Relaxed point defects in CaS (Fm-3m)

Each is one defect in a periodic cell, named by the atoms that it adds and removes. Nearby atoms may have rearranged, and its site needn't be the most stable one. Unless it was free, the lattice is the bulk crystal's, which may come from another functional.

One interstitial H atom (Ca16HS16, net moment 1 μB), relaxed in r2SCAN with the lattice free:
33
Lattice="-5.7015 5.7015 5.7015 -5.7015 -5.7015 5.7015 5.7015 -5.7015 5.7015" pbc="T T T"
S -2.809 -2.819 2.83
Ca 0.021 -2.851 2.863
S 2.864 -2.865 2.876
Ca -2.842 0.012 2.863
S -2.855 2.854 2.876
H -4.273 -4.283 4.294
Ca -5.678 -5.687 5.698
Ca 0.021 -5.714 5.726
S 2.864 -5.701 5.712
Ca -2.869 -2.878 5.698
S -0.007 -2.865 5.712
Ca 2.835 -2.851 5.726
Ca -5.705 0.012 5.726
S -2.855 -0.017 5.712
Ca -0.003 -0.012 5.701
Ca -2.842 2.826 5.726
S -5.691 2.854 5.712
S -2.809 -5.747 5.758
S -5.737 -2.819 5.758
S -0.036 -0.045 8.532
Ca 0.024 -8.58 8.592
S -5.691 -5.701 8.56
Ca -2.842 -5.714 8.589
S 0.01 -5.718 8.578
Ca -5.705 -2.851 8.589
S -2.855 -2.865 8.56
Ca -0.003 -2.876 8.564
Ca -8.571 0.015 8.592
S -5.709 0.001 8.578
Ca -2.867 -0.012 8.564
S -2.855 -5.701 11.431
S -5.691 -2.865 11.431
Ca -2.842 -2.851 11.402
